Relaxed structures from a DFT study of Mg on In's site at the inversion domain boundary of the type IDB* on (10-10) in InN (P63mc)

They can include metastable forms and reference structures, such as a clean host or a free molecule. Learned potentials proposed many of the starting structures, and made any amorphous part.

A guest at one site (In143MgN144, charge -1), relaxed in r2SCAN:
288
Lattice="10.6427 0 0 0 11.4441 0 0 0 36.9844" pbc="T T T"
In 0.027 0.025 1.004
In 3.521 0.025 1.004
In 7.096 0.016 0.982
N 0.006 3.571 0.973
N 3.543 3.571 0.973
N 7.095 3.57 0.968
In 0.008 5.74 0.981
In 3.54 5.74 0.981
In 7.095 5.74 0.978
N 0 9.293 0.967
N 3.549 9.293 0.967
N 7.096 9.288 0.966
N 1.774 0.689 2.04
N 5.323 0.709 1.987
N 8.868 0.709 1.987
In 1.774 2.837 2.01
In 5.319 2.876 1.996
In 8.872 2.876 1.996
N 1.774 6.448 1.99
N 5.321 6.432 1.99
N 8.87 6.432 1.99
In 1.774 8.632 2.027
In 5.318 8.605 1.996
In 8.873 8.605 1.996
Mg 1.774 0.016 4.038
In 5.29 0.027 4.05
In 8.901 0.027 4.05
N 1.774 3.588 4.039
N 5.316 3.571 4.042
N 8.874 3.571 4.042
In 1.774 5.748 4.041
In 5.315 5.741 4.045
In 8.876 5.741 4.045
N 5.323 9.293 4.04
N 8.868 9.293 4.04
N 1.774 9.351 4.039
N 0.044 0.684 5.03
N 3.504 0.684 5.03
N 7.095 0.7 5.049
In 0.014 2.829 5.04
In 3.534 2.829 5.04
In 7.095 2.865 5.044
In 0.029 8.627 5.034
In 3.519 8.627 5.034
In 7.095 8.599 5.047
N 0.001 6.446 5.059
N 3.548 6.446 5.059
N 7.095 6.428 5.06
In 0.011 0.023 7.067
In 3.537 0.023 7.067
In 7.095 0.018 7.101
N 0.002 3.573 7.095
N 3.546 3.573 7.095
N 7.095 3.569 7.102
In 0.002 5.737 7.1
In 3.547 5.737 7.1
In 7.095 5.734 7.109
N 0 9.297 7.106
N 3.548 9.297 7.106
N 7.095 9.295 7.105
N 1.774 0.686 8.106
N 5.316 0.682 8.1
N 8.875 0.682 8.1
In 1.774 2.89 8.089
In 5.317 2.887 8.085
In 8.874 2.887 8.085
N 1.774 6.412 8.104
N 5.321 6.41 8.104
N 8.87 6.41 8.104
In 1.774 8.622 8.092
In 5.317 8.619 8.09
In 8.873 8.619 8.09
In 5.32 0.661 10.25
In 8.871 0.661 10.25
In 1.774 0.662 10.251
N 1.774 2.872 10.262
N 5.321 2.87 10.259
N 8.87 2.87 10.259
In 1.774 6.386 10.255
In 5.321 6.387 10.256
In 8.869 6.387 10.256
N 1.774 8.593 10.265
N 5.321 8.593 10.263
N 8.869 8.593 10.263
In 0 3.546 11.243
In 3.548 3.546 11.243
In 7.095 3.545 11.24
In 0 9.27 11.245
In 3.548 9.27 11.245
In 7.095 9.27 11.244
N 0 5.713 11.268
N 3.548 5.713 11.268
N 7.095 5.712 11.267
N 0 11.435 11.269
N 3.547 11.435 11.269
N 7.095 11.436 11.265
In 0 0.696 13.308
In 3.548 0.696 13.308
In 7.095 0.696 13.307
N 0 2.864 13.311
N 3.548 2.864 13.311
N 7.095 2.864 13.309
In 0 6.418 13.309
In 3.548 6.418 13.309
In 7.095 6.418 13.308
N 0 8.586 13.312
N 3.548 8.586 13.312
N 7.095 8.586 13.311
N 1.774 0.003 14.335
N 5.322 0.003 14.335
N 8.868 0.003 14.335
In 1.774 3.553 14.325
In 5.322 3.553 14.325
In 8.869 3.553 14.325
N 1.774 5.725 14.335
N 5.322 5.725 14.335
N 8.869 5.725 14.335
In 1.774 9.275 14.326
In 5.322 9.275 14.326
In 8.869 9.275 14.326
In 1.774 0.695 16.379
In 5.322 0.695 16.378
In 8.869 0.695 16.378
N 1.774 2.866 16.383
N 5.322 2.866 16.383
N 8.869 2.866 16.383
In 1.774 6.417 16.379
In 5.321 6.417 16.379
In 8.869 6.417 16.379
N 1.774 8.588 16.383
N 5.321 8.588 16.383
N 8.869 8.588 16.383
N 0 0.005 17.408
N 3.548 0.005 17.408
N 7.095 0.005 17.408
In 0 3.556 17.402
In 3.548 3.556 17.402
In 7.095 3.556 17.403
N 0 5.727 17.408
N 3.548 5.727 17.408
N 7.095 5.727 17.408
In 0 9.278 17.403
In 3.548 9.278 17.403
In 7.095 9.278 17.403
In 0 0.695 19.454
In 3.548 0.695 19.454
In 7.095 0.695 19.454
N 0 2.866 19.456
N 3.548 2.866 19.456
N 7.095 2.866 19.456
In 0 6.417 19.454
In 3.548 6.417 19.454
In 7.095 6.417 19.454
N 0 8.588 19.456
N 3.548 8.588 19.456
N 7.095 8.588 19.456
N 1.774 0.005 20.482
N 5.321 0.005 20.482
N 8.869 0.005 20.482
In 1.774 3.556 20.478
In 5.321 3.556 20.478
In 8.869 3.556 20.478
N 1.774 5.727 20.482
N 5.321 5.727 20.482
N 8.869 5.727 20.482
In 1.774 9.278 20.478
In 5.321 9.278 20.478
In 8.869 9.278 20.478
In 1.774 0.692 22.532
In 5.321 0.692 22.532
In 8.869 0.692 22.532
N 1.774 2.864 22.528
N 5.321 2.864 22.529
N 8.869 2.864 22.529
In 1.774 6.414 22.532
In 5.321 6.414 22.532
In 8.869 6.414 22.532
N 1.774 8.586 22.529
N 5.321 8.586 22.529
N 8.869 8.586 22.529
In 0 3.558 23.548
In 3.548 3.558 23.548
In 7.095 3.558 23.548
In 0 9.28 23.548
In 3.548 9.28 23.548
In 7.095 9.28 23.548
N 0 0.004 23.555
N 3.548 0.004 23.555
N 7.095 0.004 23.555
N 0 5.726 23.555
N 3.548 5.726 23.555
N 7.095 5.726 23.555
In 0 0.687 25.615
In 3.548 0.687 25.615
In 7.095 0.687 25.615
N 0 2.853 25.596
N 3.548 2.853 25.596
N 7.095 2.852 25.596
In 0 6.409 25.615
In 3.548 6.409 25.615
In 7.095 6.409 25.615
N 0 8.575 25.596
N 3.548 8.575 25.596
N 7.095 8.575 25.596
N 1.774 0.011 26.605
N 5.321 0.011 26.605
N 8.869 0.011 26.605
In 1.774 3.526 26.602
In 5.321 3.525 26.602
In 8.869 3.525 26.602
N 1.774 5.733 26.604
N 5.321 5.733 26.605
N 8.869 5.733 26.605
In 1.774 9.248 26.601
In 5.321 9.248 26.601
In 8.869 9.248 26.601
In 1.774 0.027 28.771
In 5.322 0.027 28.772
In 8.869 0.027 28.772
N 1.774 3.542 28.759
N 5.322 3.542 28.759
N 8.869 3.542 28.759
In 1.774 5.749 28.771
In 5.322 5.749 28.771
In 8.869 5.749 28.771
N 1.774 9.264 28.758
N 5.322 9.264 28.759
N 8.869 9.264 28.759
N 0 0.702 29.767
N 3.548 0.702 29.767
N 7.095 0.702 29.768
In 0 2.868 29.759
In 3.548 2.868 29.759
In 7.095 2.868 29.759
N 0 6.425 29.766
N 3.548 6.425 29.766
N 7.095 6.425 29.767
In 0 8.59 29.758
In 3.548 8.59 29.758
In 7.095 8.59 29.758
In 0.001 0.002 31.826
In 3.548 0.002 31.826
In 7.095 0.002 31.827
N 0 3.556 31.808
N 3.548 3.556 31.808
N 7.095 3.555 31.809
In 0 5.724 31.824
In 3.548 5.724 31.824
In 7.095 5.723 31.825
N 0 9.278 31.807
N 3.548 9.278 31.807
N 7.095 9.278 31.808
N 1.774 0.698 32.835
N 5.321 0.697 32.835
N 8.869 0.697 32.835
In 1.774 2.869 32.842
In 5.321 2.869 32.842
In 8.87 2.869 32.842
N 1.774 6.421 32.833
N 5.322 6.42 32.833
N 8.869 6.42 32.833
In 1.774 8.593 32.84
In 5.321 8.592 32.84
In 8.87 8.592 32.84
In 1.774 0.013 34.899
In 5.318 0.01 34.898
In 8.873 0.01 34.898
N 1.774 3.562 34.882
N 5.32 3.562 34.882
N 8.871 3.562 34.882
In 1.774 5.732 34.893
In 5.32 5.732 34.893
In 8.871 5.732 34.893
N 1.774 9.285 34.879
N 5.321 9.283 34.879
N 8.87 9.283 34.879
N 0 0.702 35.911
N 3.548 0.702 35.911
N 7.095 0.702 35.904
In 0.002 2.871 35.921
In 3.546 2.871 35.921
In 7.095 2.872 35.914
N 0.001 6.427 35.905
N 3.548 6.427 35.905
N 7.095 6.425 35.904
In 0.002 8.599 35.919
In 3.546 8.599 35.919
In 7.095 8.597 35.912

A guest at one site (In143MgN144, charge -1), relaxed in r2SCAN:
288
Lattice="10.6427 0 0 0 11.4441 0 0 0 36.9844" pbc="T T T"
In 7.095 0.025 0.974
In 0.029 0.052 0.987
In 3.518 0.052 0.987
N 0.043 3.55 0.995
N 3.504 3.55 0.995
N 7.095 3.566 0.978
In 0.013 5.699 0.979
In 3.534 5.699 0.979
In 7.095 5.734 0.976
N 0 9.312 0.967
N 3.547 9.312 0.967
N 7.095 9.294 0.968
N 5.323 0.711 1.988
N 8.867 0.711 1.988
N 1.773 0.77 1.989
Mg 1.773 2.879 1.988
In 5.289 2.889 1.978
In 8.901 2.889 1.978
N 5.316 6.433 1.986
N 8.874 6.433 1.986
N 1.774 6.451 1.988
In 1.774 8.61 1.987
In 5.314 8.602 1.982
In 8.876 8.602 1.982
In 1.774 0.05 4
In 5.318 0.023 4.031
In 8.872 0.023 4.032
N 1.773 3.55 3.986
N 5.322 3.57 4.04
N 8.867 3.57 4.04
In 1.774 5.699 4.017
In 5.318 5.738 4.032
In 8.872 5.738 4.032
N 1.774 9.309 4.037
N 5.32 9.293 4.037
N 8.87 9.293 4.037
In 0.027 2.88 5.016
In 3.52 2.88 5.016
In 7.095 2.871 5.038
In 0.008 8.594 5.039
In 3.539 8.594 5.039
In 7.095 8.594 5.042
N -0.001 0.707 5.06
N 3.548 0.707 5.06
N 7.095 0.702 5.061
N 0.005 6.428 5.054
N 3.542 6.428 5.054
N 7.095 6.428 5.059
In 0.002 0.014 7.099
In 3.545 0.014 7.099
In 7.095 0.012 7.107
N -0.001 3.566 7.095
N 3.548 3.566 7.095
N 7.095 3.567 7.102
In 0.001 5.73 7.098
In 3.546 5.73 7.098
In 7.095 5.731 7.105
N 0 9.292 7.101
N 3.547 9.292 7.101
N 7.095 9.291 7.102
N 1.774 0.684 8.107
N 5.32 0.681 8.107
N 8.87 0.681 8.107
In 1.774 2.892 8.086
In 5.317 2.889 8.086
In 8.872 2.889 8.086
N 1.774 6.406 8.104
N 5.319 6.406 8.104
N 8.87 6.406 8.104
In 1.774 8.612 8.091
In 5.319 8.612 8.09
In 8.87 8.612 8.09
In 1.774 0.665 10.258
In 5.321 0.664 10.259
In 8.869 0.664 10.259
N 1.774 2.872 10.26
N 5.321 2.871 10.26
N 8.869 2.871 10.26
In 1.774 6.384 10.257
In 5.321 6.385 10.257
In 8.869 6.385 10.257
N 1.774 8.592 10.262
N 5.321 8.592 10.262
N 8.869 8.592 10.262
In 0 3.546 11.244
In 3.547 3.546 11.244
In 7.095 3.546 11.243
In 0 9.269 11.246
In 3.547 9.269 11.246
In 7.095 9.268 11.245
N 0 5.712 11.269
N 3.547 5.712 11.269
N 7.095 5.712 11.268
N 0 11.434 11.269
N 3.547 11.434 11.269
N 7.095 11.434 11.269
In 0 0.696 13.312
In 3.547 0.696 13.312
In 7.095 0.696 13.312
N 0 2.863 13.311
N 3.547 2.863 13.311
N 7.095 2.864 13.31
In 0 6.417 13.311
In 3.547 6.417 13.311
In 7.095 6.417 13.311
N 0 8.585 13.311
N 3.547 8.585 13.311
N 7.095 8.585 13.311
N 1.774 0.002 14.336
N 5.321 0.002 14.336
N 8.869 0.002 14.336
In 1.774 3.552 14.327
In 5.321 3.552 14.327
In 8.869 3.552 14.327
N 1.774 5.724 14.336
N 5.321 5.724 14.336
N 8.869 5.724 14.336
In 1.774 9.274 14.328
In 5.321 9.274 14.328
In 8.869 9.274 14.328
In 1.774 0.694 16.381
In 5.321 0.694 16.381
In 8.869 0.694 16.381
N 1.774 2.865 16.383
N 5.321 2.865 16.383
N 8.869 2.865 16.383
In 1.774 6.416 16.381
In 5.321 6.416 16.381
In 8.869 6.416 16.381
N 1.774 8.587 16.383
N 5.321 8.587 16.383
N 8.869 8.587 16.383
N 0 0.004 17.409
N 3.547 0.004 17.409
N 7.095 0.004 17.409
In 0 3.555 17.405
In 3.547 3.555 17.405
In 7.095 3.555 17.405
N 0 5.726 17.409
N 3.547 5.726 17.409
N 7.095 5.726 17.409
In 0 9.277 17.405
In 3.547 9.277 17.405
In 7.095 9.277 17.405
In 0 0.694 19.457
In 3.547 0.694 19.457
In 7.095 0.694 19.457
N 0 2.865 19.456
N 3.547 2.865 19.456
N 7.095 2.865 19.456
In 0 6.416 19.457
In 3.547 6.416 19.457
In 7.095 6.416 19.457
N 0 8.587 19.456
N 3.547 8.587 19.456
N 7.095 8.587 19.456
N 1.774 0.004 20.482
N 5.321 0.004 20.482
N 8.869 0.004 20.482
In 1.774 3.555 20.48
In 5.321 3.555 20.48
In 8.869 3.555 20.48
N 1.774 5.726 20.482
N 5.321 5.726 20.482
N 8.869 5.726 20.482
In 1.774 9.277 20.48
In 5.321 9.277 20.48
In 8.869 9.277 20.48
In 1.774 0.691 22.534
In 5.321 0.691 22.534
In 8.869 0.691 22.534
N 1.774 2.863 22.529
N 5.321 2.863 22.529
N 8.869 2.863 22.529
In 1.774 6.413 22.534
In 5.321 6.413 22.534
In 8.869 6.413 22.534
N 1.774 8.585 22.529
N 5.321 8.585 22.529
N 8.869 8.585 22.529
In 0 9.278 23.55
In 3.547 9.278 23.55
In 7.095 9.278 23.55
N 0 0.002 23.555
N 3.547 0.002 23.555
N 7.095 0.002 23.554
In 0 3.556 23.55
In 3.547 3.556 23.55
In 7.095 3.556 23.55
N 0 5.724 23.555
N 3.547 5.724 23.555
N 7.095 5.724 23.555
In 0 0.685 25.617
In 3.547 0.685 25.617
In 7.095 0.685 25.616
N 0 2.851 25.596
N 3.548 2.851 25.596
N 7.095 2.851 25.596
In 0 6.407 25.617
In 3.547 6.407 25.617
In 7.095 6.407 25.617
N 0 8.573 25.596
N 3.547 8.573 25.596
N 7.095 8.573 25.596
N 1.774 0.009 26.604
N 5.321 0.009 26.604
N 8.869 0.009 26.604
In 1.774 3.524 26.604
In 5.321 3.524 26.605
In 8.869 3.524 26.605
N 1.774 5.732 26.605
N 5.321 5.732 26.605
N 8.869 5.732 26.605
In 1.774 9.246 26.604
In 5.321 9.246 26.604
In 8.869 9.246 26.604
In 1.774 0.027 28.772
In 5.321 0.027 28.772
In 8.868 0.027 28.772
N 1.774 3.541 28.759
N 5.322 3.541 28.76
N 8.868 3.541 28.76
In 1.774 5.748 28.773
In 5.321 5.748 28.774
In 8.868 5.748 28.774
N 1.774 9.264 28.759
N 5.321 9.263 28.759
N 8.868 9.263 28.759
N 0 0.703 29.765
N 3.548 0.703 29.765
N 7.095 0.703 29.766
In 0 2.869 29.761
In 3.547 2.869 29.761
In 7.095 2.869 29.764
N 0 6.425 29.767
N 3.547 6.425 29.767
N 7.095 6.425 29.768
In 0 8.591 29.76
In 3.547 8.591 29.76
In 7.095 8.59 29.761
In 0 0.005 31.826
In 3.548 0.005 31.826
In 7.095 0.005 31.827
N 0 3.558 31.808
N 3.547 3.558 31.808
N 7.095 3.557 31.812
In 0 5.725 31.827
In 3.547 5.725 31.827
In 7.095 5.724 31.829
N 0 9.281 31.808
N 3.547 9.281 31.808
N 7.095 9.28 31.809
N 1.774 0.701 32.83
N 5.321 0.701 32.832
N 8.869 0.701 32.832
In 1.774 2.874 32.847
In 5.319 2.873 32.848
In 8.871 2.873 32.848
N 1.774 6.425 32.833
N 5.321 6.423 32.835
N 8.869 6.423 32.835
In 1.774 8.596 32.842
In 5.321 8.595 32.842
In 8.869 8.595 32.842
In 1.774 0.02 34.894
In 5.317 0.018 34.895
In 8.873 0.018 34.895
N 1.774 3.568 34.879
N 5.316 3.563 34.886
N 8.874 3.563 34.886
In 1.774 5.736 34.895
In 5.316 5.732 34.897
In 8.874 5.732 34.897
N 1.774 9.291 34.881
N 5.32 9.289 34.881
N 8.869 9.289 34.881
N 0 0.711 35.901
N 3.548 0.711 35.901
N 7.095 0.709 35.902
In 0.01 2.888 35.949
In 3.537 2.888 35.949
In 7.095 2.883 35.917
N 0.001 6.432 35.91
N 3.546 6.432 35.91
N 7.095 6.429 35.904
In 0.001 8.602 35.919
In 3.546 8.602 35.919
In 7.095 8.599 35.91

A guest at one site (In143MgN144, charge -1), relaxed in r2SCAN:
288
Lattice="10.6427 0 0 0 11.4441 0 0 0 36.9844" pbc="T T T"
Mg 0 0.019 0.965
In 3.515 0.029 0.976
In 7.128 0.029 0.976
N 0 3.591 0.966
N 3.543 3.573 0.969
N 7.101 3.573 0.969
In 3.541 5.743 0.971
In 7.103 5.743 0.971
In 0 5.75 0.967
N 3.549 9.296 0.967
N 7.094 9.296 0.967
N 0 9.354 0.966
N 1.73 0.689 1.959
N 5.322 0.705 1.976
N 8.913 0.689 1.959
In 1.761 2.837 1.974
In 8.883 2.837 1.974
In 5.322 2.873 1.977
N 5.322 6.433 1.987
N 1.774 6.45 1.987
N 8.87 6.45 1.987
In 1.745 8.634 1.967
In 5.322 8.607 1.98
In 8.898 8.634 1.967
In 1.763 0.026 3.991
In 5.322 0.021 4.022
In 8.88 0.026 3.991
N 1.773 3.57 4.028
N 5.322 3.567 4.034
N 8.87 3.57 4.028
In 1.773 5.74 4.021
In 5.322 5.738 4.03
In 8.87 5.74 4.021
N 1.774 9.293 4.038
N 5.322 9.291 4.037
N 8.869 9.293 4.038
In 0 2.869 5.038
In 3.543 2.865 5.035
In 7.1 2.865 5.035
In 0 8.597 5.039
In 3.544 8.595 5.037
In 7.099 8.595 5.037
N 0 0.704 5.059
N 3.542 0.699 5.052
N 7.101 0.699 5.052
N 0 6.427 5.057
N 3.547 6.425 5.058
N 7.096 6.425 5.058
In 0 0.011 7.097
In 3.546 0.01 7.096
In 7.098 0.01 7.096
N 0 3.569 7.101
N 3.547 3.566 7.098
N 7.096 3.566 7.098
In 0 5.733 7.102
In 3.547 5.732 7.103
In 7.096 5.732 7.103
N 0 9.289 7.104
N 3.548 9.289 7.101
N 7.095 9.289 7.101
N 1.774 0.681 8.105
N 5.322 0.68 8.102
N 8.869 0.681 8.105
In 1.774 2.888 8.09
In 5.322 2.887 8.087
In 8.869 2.888 8.09
N 1.774 6.405 8.106
N 5.322 6.404 8.105
N 8.869 6.405 8.106
In 1.774 8.612 8.092
In 5.322 8.612 8.091
In 8.869 8.612 8.092
In 1.774 0.662 10.258
In 5.322 0.661 10.255
In 8.869 0.662 10.258
N 1.774 2.87 10.261
N 5.322 2.869 10.259
N 8.869 2.87 10.261
In 1.774 6.384 10.259
In 5.322 6.384 10.258
In 8.869 6.384 10.259
N 1.774 8.591 10.263
N 5.322 8.591 10.262
N 8.869 8.591 10.263
In 0 3.545 11.246
In 3.548 3.545 11.245
In 7.095 3.545 11.245
In 0 9.268 11.247
In 3.548 9.268 11.247
In 7.095 9.268 11.247
N 0 5.711 11.269
N 3.548 5.711 11.269
N 7.095 5.711 11.269
N 0 11.433 11.269
N 3.548 11.433 11.269
N 7.095 11.433 11.269
In 0 0.695 13.312
In 3.548 0.695 13.312
In 7.095 0.695 13.312
N 0 2.863 13.311
N 3.548 2.863 13.31
N 7.095 2.863 13.31
In 0 6.416 13.313
In 3.548 6.416 13.312
In 7.095 6.416 13.312
N 0 8.584 13.312
N 3.548 8.584 13.311
N 7.095 8.584 13.311
N 1.774 0.001 14.336
N 5.322 0.001 14.336
N 8.869 0.001 14.336
In 1.774 3.551 14.328
In 5.322 3.551 14.328
In 8.869 3.551 14.328
N 1.774 5.723 14.336
N 5.322 5.723 14.336
N 8.869 5.723 14.336
In 1.774 9.273 14.329
In 5.322 9.273 14.329
In 8.869 9.273 14.329
In 1.774 0.693 16.382
In 5.322 0.693 16.382
In 8.869 0.693 16.382
N 1.774 2.864 16.383
N 5.322 2.864 16.383
N 8.869 2.864 16.383
In 1.774 6.415 16.382
In 5.322 6.415 16.382
In 8.869 6.415 16.382
N 1.774 8.586 16.384
N 5.322 8.586 16.384
N 8.869 8.586 16.384
N 0 0.004 17.409
N 3.548 0.004 17.409
N 7.095 0.004 17.409
In 0 3.554 17.406
In 3.548 3.554 17.406
In 7.095 3.554 17.406
N 0 5.726 17.409
N 3.548 5.726 17.409
N 7.095 5.726 17.409
In 0 9.276 17.406
In 3.548 9.276 17.406
In 7.095 9.276 17.406
In 0 0.693 19.458
In 3.548 0.693 19.458
In 7.095 0.693 19.458
N 0 2.865 19.456
N 3.548 2.865 19.456
N 7.095 2.865 19.456
In 0 6.415 19.458
In 3.548 6.415 19.458
In 7.095 6.415 19.458
N 0 8.587 19.456
N 3.548 8.587 19.457
N 7.095 8.587 19.457
N 1.774 0.004 20.482
N 5.322 0.004 20.482
N 8.869 0.004 20.482
In 1.774 3.555 20.482
In 5.322 3.555 20.482
In 8.869 3.555 20.482
N 1.774 5.726 20.482
N 5.322 5.726 20.482
N 8.869 5.726 20.482
In 1.774 9.277 20.481
In 5.322 9.277 20.481
In 8.869 9.277 20.481
In 1.774 0.69 22.536
In 5.322 0.69 22.536
In 8.869 0.69 22.536
N 1.774 2.862 22.529
N 5.322 2.862 22.529
N 8.869 2.862 22.529
In 1.774 6.412 22.535
In 5.322 6.412 22.535
In 8.869 6.412 22.535
N 1.774 8.584 22.529
N 5.322 8.584 22.529
N 8.869 8.584 22.529
N 0 0.002 23.555
N 3.548 0.002 23.555
N 7.095 0.002 23.555
In 0 3.556 23.551
In 3.548 3.556 23.552
In 7.095 3.556 23.552
N 0 5.724 23.555
N 3.548 5.724 23.555
N 7.095 5.724 23.555
In 0 9.278 23.551
In 3.548 9.278 23.551
In 7.095 9.278 23.551
In 0 0.685 25.618
In 3.548 0.685 25.619
In 7.095 0.685 25.619
N 0 2.851 25.597
N 3.548 2.851 25.597
N 7.095 2.851 25.597
In 0 6.407 25.618
In 3.548 6.407 25.618
In 7.095 6.407 25.618
N 0 8.573 25.596
N 3.548 8.573 25.596
N 7.095 8.573 25.596
N 1.774 0.009 26.605
N 5.322 0.009 26.606
N 8.869 0.009 26.605
In 1.774 3.523 26.606
In 5.322 3.523 26.606
In 8.869 3.523 26.606
N 1.774 5.731 26.604
N 5.322 5.731 26.605
N 8.869 5.731 26.604
In 1.774 9.246 26.605
In 5.322 9.246 26.605
In 8.869 9.246 26.605
In 1.774 0.026 28.775
In 5.322 0.026 28.776
In 8.87 0.026 28.775
N 1.774 3.541 28.76
N 5.322 3.541 28.761
N 8.869 3.542 28.76
In 1.774 5.749 28.773
In 5.322 5.748 28.774
In 8.869 5.749 28.773
N 1.774 9.263 28.759
N 5.322 9.263 28.759
N 8.869 9.263 28.759
N 0 0.703 29.768
N 3.548 0.703 29.768
N 7.096 0.703 29.768
In 0 2.868 29.763
In 3.547 2.868 29.763
In 7.096 2.868 29.763
N 0 6.426 29.765
N 3.548 6.426 29.766
N 7.096 6.426 29.766
In 0 8.592 29.762
In 3.547 8.591 29.761
In 7.096 8.591 29.761
In 0 0.008 31.833
In 3.544 0.005 31.832
In 7.099 0.005 31.832
N 0 3.56 31.809
N 3.546 3.559 31.81
N 7.097 3.559 31.81
In 0 5.727 31.826
In 3.546 5.727 31.827
In 7.097 5.727 31.827
N 0 9.283 31.807
N 3.547 9.281 31.807
N 7.097 9.281 31.807
N 1.775 0.702 32.839
N 5.322 0.702 32.832
N 8.869 0.702 32.839
In 1.772 2.871 32.847
In 5.322 2.873 32.84
In 8.871 2.871 32.847
N 1.774 6.426 32.832
N 5.322 6.425 32.831
N 8.87 6.426 32.832
In 1.772 8.6 32.845
In 5.322 8.598 32.838
In 8.871 8.6 32.845
In 1.747 0.025 34.917
In 5.322 0.016 34.895
In 8.897 0.025 34.917
N 1.769 3.571 34.885
N 5.322 3.571 34.88
N 8.875 3.571 34.885
In 1.766 5.74 34.894
In 5.322 5.74 34.891
In 8.877 5.74 34.894
N 1.775 9.293 34.878
N 5.322 9.288 34.878
N 8.869 9.293 34.878
N 3.549 0.71 35.899
N 7.094 0.711 35.899
In 0 2.839 35.923
In 3.545 2.878 35.908
In 7.099 2.878 35.908
N 3.547 6.434 35.902
N 7.097 6.433 35.902
N 0 6.45 35.902
In 0 8.634 35.94
In 3.544 8.607 35.909
In 7.099 8.607 35.909
N 0 0.691 35.952
